Relaxed structures from a DFT study of the reaction O-H* + O-MoF5* → (O)2MoF4* + HF (later ligand exchange; following O-H* + MoF6 → O-MoF5* + HF; the grafted Mo is bonded to one O and one OH of the surface) on amorphous InGaZnO4 with 6.9 OH per nm²

They can include metastable forms and reference structures, such as a clean host or a free molecule. Learned potentials proposed many of the starting structures, and made any amorphous part.

A slab (F5Ga12H13In12MoO55Zn12), relaxed in r2SCAN+rVV10 with the first 49 atoms held:
110
Lattice="10.829 0 0 0.3179 10.7511 0 0 0 27.5" pbc="T T F"
H 6.159 1.301 6.038
H 9.985 6.903 6
O 6.706 1.677 6.732
H 1.831 8.44 6.737
O 10.09 6.826 6.95
O 8.868 9.608 7.05
H 6.772 5.285 7.134
O 2.513 8.651 7.381
H 3.297 10.146 7.561
Zn 3.717 7.121 7.902
Zn 6.086 3.032 8.03
O 6.423 4.947 7.963
O 2.601 5.678 8.016
In 7.698 0.346 8.124
Zn 0.766 6.134 8.088
Ga 9.493 8.29 8.071
O 3.888 10.652 8.162
O 5.386 7.717 8.442
O 4.489 2.702 9.114
O 0.259 7.92 9.051
O 1.716 3.176 9.243
Zn 1.709 9.127 9.236
Ga 4.83 9.322 9.173
O 7.258 2.042 9.269
In 2.622 1.39 9.402
H 9.552 5.044 9.396
O 10.501 5.272 9.447
O 6.345 10.305 9.376
O 8.415 7.617 9.45
In 3.377 4.463 9.578
In 6.727 6.307 9.645
O 9.246 10.389 9.787
O 0.994 0.127 9.881
O 3.435 8.629 10.243
In 5.629 1.426 10.6
O 8.09 4.944 10.619
O 4.987 5.459 10.582
Ga 10.218 0.599 10.681
O 9.913 2.411 10.734
Zn 8.079 2.971 10.749
In 10.23 7.105 10.838
In 7.68 9.351 10.783
In 0.573 3.853 10.89
O 3.678 0.929 11.12
O 2.184 5.177 11.183
Zn 4.381 7.154 11.381
O 6.287 7.765 11.385
O 6.467 2.804 11.964
Zn 2.419 8.977 11.968
O 0.555 8.518 11.885
O 6.577 0.077 11.984
O 10.431 5.555 12.208
O 1.536 2.348 12.268
Zn 5.681 4.577 12.281
Ga 8.697 5.017 12.417
O 8.762 8.319 12.441
O 10 0.349 12.528
Ga 2.913 1.201 12.843
O 3.258 7.331 12.866
O 8.924 3.346 13.119
Ga 7.119 7.554 13.082
Ga 10.258 9.346 13.087
O 7.187 5.729 13.207
In 2.241 5.441 13.28
O 2.964 10.159 13.34
In 6.496 1.25 13.625
In 10.757 2.165 13.592
O 4.217 4.643 13.6
O 4.394 1.683 13.886
O 5.988 8.513 14.136
Zn 4.108 8.572 14.107
O 0.967 4.057 14.591
Ga 4.704 3.307 14.724
O 1.51 1.289 14.848
O 1.198 6.636 14.756
O 6.537 2.992 14.94
Ga 8.314 3.434 14.892
O 10.707 9.625 14.857
Zn 1.841 10.138 15.073
O 7.283 0.05 15.164
H 1.8 7.265 15.222
O 9.479 2.08 15.29
O 9.085 4.976 15.473
O 8.298 7.983 15.538
O 2.908 8.522 15.609
Ga 6.896 9.175 15.608
Ga 10.979 5.394 15.748
Zn 9.102 0.33 15.791
In 1.611 2.712 16.28
O 3.702 3.289 16.284
Zn 10.204 8.443 16.29
Ga 8.395 6.38 16.481
H 3.35 8.609 16.462
H 4.016 3.816 17.026
O 10.201 6.695 16.958
O 5.761 8.981 17.01
O 0.994 4.471 17.208
O 1.633 10.172 17.217
F 10.746 1.611 17.421
O 6.914 5.953 17.377
O 9.896 10.113 17.459
H 6.406 6.753 17.567
H 5.728 9.731 17.609
H 0.571 4.544 18.07
F 2.071 1.711 18.18
H 9.239 10.049 18.162
Mo 0.673 0.216 18.585
F 0.526 9.346 19.373
F 10.091 0.916 19.628
F 1.906 0.191 19.945

A slab (F5Ga12H13In12MoO55Zn12), relaxed in r2SCAN+rVV10 with the first 49 atoms held:
110
Lattice="10.829 0 0 0.3179 10.7511 0 0 0 27.5" pbc="T T F"
H 6.159 1.301 6.038
H 9.985 6.903 6
O 6.706 1.677 6.732
H 1.832 8.44 6.737
O 10.09 6.826 6.95
O 8.868 9.608 7.05
H 6.772 5.285 7.134
O 2.513 8.651 7.381
H 3.297 10.146 7.561
Zn 3.717 7.121 7.902
Zn 6.086 3.032 8.03
O 6.423 4.947 7.963
O 2.601 5.678 8.016
In 7.698 0.346 8.124
Zn 0.766 6.134 8.088
Ga 9.493 8.29 8.071
O 3.888 10.652 8.162
O 5.386 7.717 8.442
O 4.489 2.702 9.114
O 0.259 7.92 9.051
O 1.716 3.176 9.243
Zn 1.709 9.127 9.236
Ga 4.83 9.322 9.173
O 7.258 2.042 9.269
In 2.622 1.39 9.402
H 9.552 5.044 9.396
O 10.501 5.272 9.447
O 8.415 7.617 9.45
O 6.345 10.305 9.376
In 3.377 4.463 9.578
In 6.727 6.307 9.645
O 9.246 10.39 9.787
O 0.994 0.127 9.881
O 3.435 8.628 10.243
In 5.629 1.426 10.6
O 8.09 4.944 10.619
O 4.987 5.459 10.582
Ga 10.218 0.599 10.681
O 9.913 2.411 10.734
Zn 8.079 2.971 10.749
In 10.23 7.105 10.838
In 7.68 9.351 10.783
In 0.573 3.853 10.89
O 3.678 0.929 11.12
O 2.184 5.177 11.183
Zn 4.381 7.154 11.381
O 6.286 7.765 11.385
O 6.467 2.804 11.964
Zn 2.419 8.978 11.968
O 6.671 0.142 11.902
O 0.602 8.433 11.946
O 1.541 2.416 12.162
O 10.395 5.528 12.215
Zn 5.713 4.59 12.281
Ga 8.668 4.983 12.436
O 8.824 8.323 12.373
O 10.027 0.298 12.517
Ga 2.897 1.216 12.856
O 3.281 7.306 12.936
Ga 10.301 9.301 13.124
O 8.926 3.298 13.207
O 7.169 5.73 13.192
Ga 7.19 7.593 13.179
In 2.391 5.402 13.258
O 2.97 10.135 13.346
In 10.72 2.104 13.422
In 6.538 1.233 13.567
O 4.282 4.55 13.636
O 4.446 1.611 13.877
O 6.03 8.853 13.917
Zn 4.175 8.647 14.052
O 1.642 1.445 14.477
O 1.071 4.374 14.596
Ga 4.736 3.199 14.767
O 7.65 0.048 14.859
O 10.929 9.605 14.856
O 6.581 2.881 15.019
Ga 8.366 3.276 15
O 8.092 7.811 15.02
Zn 1.987 10.342 15.18
O 9.8 2.132 15.43
Ga 7.053 9.312 15.422
O 8.977 4.863 15.606
O 2.144 6.733 15.561
Zn 9.341 0.32 15.782
Ga 10.833 5.189 15.853
F 4.739 7.018 15.925
O 3.455 9.037 15.891
In 1.592 2.608 16.14
O 3.657 3.188 16.292
Ga 8.396 6.517 16.282
H 4.301 9.4 16.317
Zn 10.709 8.528 16.476
O 10.244 6.737 16.615
H 3.775 4.014 16.807
O 5.876 9.656 16.763
O 1.301 0.679 16.934
Mo 3.091 7.205 16.924
O 9.397 9.771 17.19
O 0.652 4.096 17.284
H 6.33 6.45 17.336
F 3.906 5.521 17.432
F 1.646 8.575 17.384
H 5.97 9.079 17.531
O 7.241 6.539 17.638
H 1.623 0.355 17.78
H 1.172 4.647 17.893
H 9.403 10.017 18.118
F 1.936 6.405 18.203
F 4.052 8.13 18.273

A slab (F5Ga12H13In12MoO55Zn12), relaxed in r2SCAN+rVV10 with the first 49 atoms held:
110
Lattice="10.829 0 0 0.3179 10.7511 0 0 0 27.5" pbc="T T F"
H 6.159 1.301 6.038
H 9.985 6.903 6
O 6.706 1.677 6.732
H 1.831 8.44 6.737
O 10.09 6.826 6.95
O 8.868 9.608 7.05
H 6.772 5.285 7.134
O 2.513 8.651 7.381
H 3.297 10.146 7.561
Zn 3.717 7.121 7.902
Zn 6.086 3.032 8.03
O 6.423 4.947 7.963
O 2.601 5.678 8.016
In 7.698 0.346 8.124
Zn 0.766 6.134 8.088
Ga 9.493 8.29 8.071
O 3.888 10.652 8.162
O 5.386 7.717 8.442
O 4.489 2.702 9.114
O 0.259 7.92 9.051
O 1.716 3.176 9.243
Zn 1.709 9.127 9.236
Ga 4.83 9.322 9.173
O 7.258 2.042 9.269
In 2.622 1.39 9.402
H 9.552 5.044 9.396
O 10.501 5.272 9.447
O 6.345 10.305 9.376
O 8.415 7.617 9.45
In 3.377 4.463 9.578
In 6.727 6.307 9.645
O 9.246 10.389 9.787
O 0.994 0.127 9.881
O 3.435 8.629 10.243
In 5.629 1.426 10.6
O 8.09 4.944 10.619
O 4.987 5.459 10.582
Ga 10.218 0.599 10.681
O 9.913 2.411 10.734
Zn 8.079 2.971 10.749
In 10.23 7.105 10.838
In 7.68 9.351 10.783
In 0.573 3.853 10.89
O 3.678 0.929 11.12
O 2.184 5.177 11.183
Zn 4.381 7.154 11.381
O 6.287 7.765 11.385
O 6.467 2.804 11.964
Zn 2.419 8.977 11.968
O 0.561 8.507 11.881
O 6.592 0.073 11.988
O 1.527 2.348 12.125
O 10.395 5.543 12.209
Zn 5.659 4.555 12.269
Ga 8.678 4.978 12.434
O 8.762 8.331 12.441
O 9.966 0.343 12.521
Ga 2.885 1.181 12.87
O 3.292 7.309 12.896
Ga 7.118 7.546 13.054
Ga 10.288 9.34 13.091
O 8.921 3.307 13.18
O 7.178 5.72 13.229
In 2.304 5.43 13.288
O 3.037 10.105 13.33
In 10.762 2.165 13.477
In 6.497 1.245 13.616
O 4.28 4.621 13.654
O 4.43 1.672 13.877
O 5.954 8.461 14.155
Zn 4.013 8.566 14.212
O 1.658 1.365 14.485
O 1.002 4.059 14.55
Ga 4.735 3.258 14.771
O 1.232 6.619 14.752
O 10.75 9.654 14.844
O 6.599 2.933 14.98
Ga 8.394 3.332 14.978
O 7.279 0.044 15.205
H 6.161 5.897 15.233
H 1.77 7.323 15.185
Zn 1.824 10.359 15.245
O 9.671 2.05 15.398
O 8.414 7.933 15.406
Ga 7.032 9.112 15.485
O 9.149 4.874 15.563
O 2.729 8.712 15.698
Zn 9.148 0.288 15.789
Ga 0.22 5.356 15.756
F 4.307 6.555 16.046
In 1.623 2.618 16.123
O 6.557 5.914 16.119
O 3.704 3.196 16.312
Zn 10.31 8.414 16.26
Ga 8.453 6.359 16.4
H 3.023 8.51 16.596
O 10.259 6.666 16.925
O 1.401 0.747 17.033
H 3.94 3.863 16.978
O 6.029 8.45 16.975
O 0.989 4.315 17.184
O 9.92 10.011 17.373
H 0.666 0.546 17.625
Mo 5.46 6.874 17.56
F 5.035 5.072 18.023
H 0.616 4.42 18.063
F 7.522 6.564 18.062
F 3.771 7.559 18.051
H 9.321 9.92 18.117
F 5.663 7.147 19.372

A slab (F4Ga12H12In12MoO55Zn12), relaxed in r2SCAN+rVV10 with the first 49 atoms held:
108
Lattice="10.829 0 0 0.3179 10.7511 0 0 0 27.5" pbc="T T F"
H 6.159 1.301 6.038
H 9.985 6.903 6
O 6.706 1.677 6.732
H 1.831 8.44 6.737
O 10.09 6.826 6.95
O 8.868 9.608 7.05
H 6.772 5.285 7.134
O 2.513 8.651 7.381
H 3.297 10.146 7.561
Zn 3.717 7.121 7.902
Zn 6.086 3.032 8.03
O 6.423 4.947 7.963
O 2.601 5.678 8.016
In 7.698 0.346 8.124
Zn 0.766 6.134 8.088
Ga 9.493 8.29 8.071
O 3.888 10.652 8.162
O 5.386 7.717 8.442
O 4.489 2.702 9.114
O 0.259 7.92 9.051
O 1.716 3.176 9.243
Zn 1.709 9.127 9.236
Ga 4.83 9.322 9.173
O 7.258 2.042 9.269
In 2.622 1.39 9.402
H 9.552 5.044 9.396
O 10.501 5.272 9.447
O 6.345 10.305 9.376
O 8.415 7.617 9.45
In 3.377 4.463 9.578
In 6.727 6.307 9.645
O 9.246 10.389 9.787
O 0.994 0.127 9.881
O 3.435 8.629 10.243
In 5.629 1.426 10.6
O 8.09 4.944 10.619
O 4.987 5.459 10.582
Ga 10.218 0.599 10.681
O 9.913 2.411 10.734
Zn 8.079 2.971 10.749
In 10.23 7.105 10.838
In 7.68 9.351 10.783
In 0.573 3.853 10.89
O 3.678 0.929 11.12
O 2.184 5.177 11.183
Zn 4.381 7.154 11.381
O 6.287 7.765 11.385
O 6.467 2.804 11.964
Zn 2.419 8.977 11.968
O 0.558 8.507 11.884
O 6.587 0.069 11.994
O 1.523 2.36 12.13
O 10.412 5.548 12.209
Zn 5.68 4.567 12.284
Ga 8.692 4.986 12.423
O 9.967 0.344 12.522
O 8.75 8.329 12.462
Ga 2.886 1.205 12.864
O 3.295 7.322 12.897
Ga 7.1 7.53 13.065
Ga 10.278 9.341 13.087
O 8.941 3.331 13.193
O 7.199 5.714 13.212
In 2.309 5.427 13.276
O 3.027 10.128 13.313
In 10.759 2.167 13.49
In 6.483 1.212 13.64
O 4.27 4.623 13.649
O 4.427 1.684 13.88
Zn 4.043 8.632 14.149
O 5.961 8.458 14.174
O 1.659 1.37 14.483
O 1.009 4.048 14.566
Ga 4.761 3.277 14.766
O 1.291 6.594 14.775
O 10.744 9.646 14.843
O 6.607 2.91 14.986
Ga 8.393 3.339 14.981
H 1.816 7.311 15.195
Zn 1.812 10.36 15.22
O 7.542 10.745 15.253
O 9.639 2.02 15.383
O 8.395 7.928 15.537
O 9.164 4.846 15.644
Ga 6.968 9.06 15.58
O 2.787 8.738 15.668
Zn 9.096 0.266 15.786
Ga 0.265 5.337 15.779
In 1.669 2.603 16.131
O 6.512 5.932 16.187
O 3.738 3.195 16.314
Zn 10.322 8.429 16.281
Ga 8.531 6.344 16.474
H 3.118 8.624 16.563
O 10.346 6.671 16.928
O 1.427 0.723 17.034
H 4.027 3.776 17.04
F 3.873 6.726 16.979
O 5.931 8.38 17.04
O 1.017 4.282 17.207
O 9.961 10.038 17.383
Mo 5.648 6.661 17.512
H 0.649 0.532 17.573
H 0.632 4.365 18.083
F 5.121 4.887 18.089
H 9.374 9.943 18.137
F 7.689 6.505 18.163
F 5.603 7.052 19.328

A slab (F4Ga12H12In12MoO55Zn12), relaxed in r2SCAN+rVV10 with the first 49 atoms held:
108
Lattice="10.829 0 0 0.3179 10.7511 0 0 0 27.5" pbc="T T F"
H 6.159 1.301 6.038
H 9.985 6.903 6
O 6.706 1.677 6.732
H 1.832 8.44 6.737
O 10.09 6.826 6.95
O 8.868 9.608 7.05
H 6.772 5.285 7.134
O 2.513 8.651 7.381
H 3.297 10.146 7.561
Zn 3.717 7.121 7.902
Zn 6.086 3.032 8.03
O 6.423 4.947 7.963
O 2.601 5.678 8.016
In 7.698 0.346 8.124
Zn 0.766 6.134 8.088
Ga 9.493 8.29 8.071
O 3.888 10.652 8.162
O 5.386 7.717 8.442
O 4.489 2.702 9.114
O 0.259 7.92 9.051
O 1.716 3.176 9.243
Zn 1.709 9.127 9.236
Ga 4.83 9.322 9.173
O 7.258 2.042 9.269
In 2.622 1.39 9.402
H 9.552 5.044 9.396
O 10.501 5.272 9.447
O 8.415 7.617 9.45
O 6.345 10.305 9.376
In 3.377 4.463 9.578
In 6.727 6.307 9.645
O 9.246 10.39 9.787
O 0.994 0.127 9.881
O 3.435 8.628 10.243
In 5.629 1.426 10.6
O 8.09 4.944 10.619
O 4.987 5.459 10.582
Ga 10.218 0.599 10.681
O 9.913 2.411 10.734
Zn 8.079 2.971 10.749
In 10.23 7.105 10.838
In 7.68 9.351 10.783
In 0.573 3.853 10.89
O 3.678 0.929 11.12
O 2.184 5.177 11.183
Zn 4.381 7.154 11.381
O 6.286 7.765 11.385
O 6.467 2.804 11.964
Zn 2.419 8.978 11.968
O 0.558 8.508 11.883
O 6.587 0.069 11.994
O 1.524 2.36 12.131
O 10.412 5.548 12.209
Zn 5.68 4.567 12.284
Ga 8.692 4.987 12.423
O 9.967 0.344 12.522
O 8.75 8.329 12.463
Ga 2.886 1.205 12.864
O 3.295 7.322 12.896
Ga 7.099 7.531 13.066
Ga 10.278 9.341 13.087
O 8.94 3.331 13.191
O 7.199 5.714 13.212
In 2.31 5.426 13.276
O 3.028 10.127 13.312
In 10.759 2.167 13.489
In 6.482 1.212 13.64
O 4.27 4.624 13.649
O 4.427 1.685 13.881
Zn 4.044 8.631 14.148
O 5.96 8.457 14.177
O 1.66 1.369 14.483
O 1.008 4.046 14.565
Ga 4.761 3.278 14.766
O 1.295 6.589 14.776
O 10.744 9.645 14.843
O 6.607 2.911 14.986
Ga 8.393 3.339 14.979
H 1.816 7.312 15.191
Zn 1.812 10.361 15.223
O 7.543 10.745 15.252
O 9.639 2.02 15.381
O 8.395 7.928 15.536
O 9.163 4.846 15.642
Ga 6.969 9.061 15.582
O 2.785 8.736 15.665
Zn 9.096 0.267 15.786
Ga 0.265 5.336 15.778
In 1.67 2.603 16.13
O 6.509 5.937 16.191
O 3.738 3.198 16.314
Zn 10.322 8.429 16.281
Ga 8.531 6.344 16.473
H 3.112 8.609 16.559
O 10.347 6.671 16.926
O 1.427 0.724 17.034
H 4.027 3.781 17.039
F 3.874 6.742 16.999
O 5.938 8.385 17.048
O 1.015 4.281 17.206
O 9.961 10.038 17.382
Mo 5.653 6.667 17.52
H 0.65 0.533 17.575
H 0.636 4.367 18.084
F 5.119 4.892 18.09
H 9.374 9.944 18.137
F 7.695 6.505 18.164
F 5.616 7.052 19.337

A slab (F4Ga12H12In12MoO55Zn12), relaxed in r2SCAN+rVV10 with the first 49 atoms held:
108
Lattice="10.829 0 0 0.3179 10.7511 0 0 0 27.5" pbc="T T F"
H 6.159 1.301 6.038
H 9.985 6.903 6
O 6.706 1.677 6.732
H 1.831 8.44 6.737
O 10.09 6.826 6.95
O 8.868 9.608 7.05
H 6.772 5.285 7.134
O 2.513 8.651 7.381
H 3.297 10.146 7.561
Zn 3.717 7.121 7.902
Zn 6.086 3.032 8.03
O 6.423 4.947 7.963
O 2.601 5.678 8.016
In 7.698 0.346 8.124
Zn 0.766 6.134 8.088
Ga 9.493 8.29 8.071
O 3.888 10.652 8.162
O 5.386 7.717 8.442
O 4.489 2.702 9.114
O 0.259 7.92 9.051
O 1.716 3.176 9.243
Zn 1.709 9.127 9.236
Ga 4.83 9.322 9.173
O 7.258 2.042 9.269
In 2.622 1.39 9.402
H 9.552 5.044 9.396
O 10.501 5.272 9.447
O 6.345 10.305 9.376
O 8.415 7.617 9.45
In 3.377 4.463 9.578
In 6.727 6.307 9.645
O 9.246 10.389 9.787
O 0.994 0.127 9.881
O 3.435 8.629 10.243
In 5.629 1.426 10.6
O 8.09 4.944 10.619
O 4.987 5.459 10.582
Ga 10.218 0.599 10.681
O 9.913 2.411 10.734
Zn 8.079 2.971 10.749
In 10.23 7.105 10.838
In 7.68 9.351 10.783
In 0.573 3.853 10.89
O 3.678 0.929 11.12
O 2.184 5.177 11.183
Zn 4.381 7.154 11.381
O 6.287 7.765 11.385
O 6.467 2.804 11.964
Zn 2.419 8.977 11.968
O 0.571 8.5 11.884
O 6.646 0.114 11.972
O 1.528 2.354 12.116
O 10.393 5.539 12.217
Zn 5.676 4.58 12.272
Ga 8.663 4.992 12.426
O 8.774 8.325 12.399
O 9.972 0.347 12.524
Ga 2.883 1.195 12.86
O 3.276 7.313 12.895
Ga 7.128 7.55 13.145
Ga 10.264 9.334 13.058
O 8.903 3.321 13.203
O 7.15 5.705 13.193
In 2.3 5.425 13.26
O 2.987 10.118 13.347
In 10.735 2.186 13.448
In 6.502 1.269 13.604
O 4.233 4.582 13.604
O 4.423 1.652 13.907
O 5.891 8.7 13.989
Zn 4 8.555 14.208
O 1.629 1.388 14.465
O 0.942 4.055 14.518
Ga 4.716 3.268 14.752
O 1.295 6.585 14.779
O 10.74 9.648 14.82
O 6.577 2.948 15.005
Ga 8.373 3.365 14.996
O 8.083 7.764 15.058
Zn 1.836 10.355 15.133
O 7.334 0.073 15.186
H 1.836 7.265 15.238
O 9.68 2.095 15.432
Ga 6.948 9.189 15.394
O 9.102 4.927 15.593
Ga 0.188 5.349 15.7
O 2.698 8.695 15.74
Zn 9.176 0.311 15.786
F 4.804 6.718 15.898
In 1.532 2.606 16.104
O 3.615 3.297 16.273
Ga 8.489 6.507 16.348
Zn 10.549 8.484 16.306
H 3.094 8.716 16.617
H 3.619 4.151 16.726
O 10.284 6.746 16.829
O 5.802 8.787 16.892
O 1.39 0.725 17.012
O 6.778 5.777 17.083
O 0.951 4.336 17.164
O 9.955 10.013 17.374
Mo 5.753 7.129 17.537
H 0.658 0.518 17.606
F 7.86 7.776 17.727
H 0.526 4.407 18.023
H 9.269 9.772 18.006
F 4.073 6.607 18.157
F 5.986 7.355 19.353
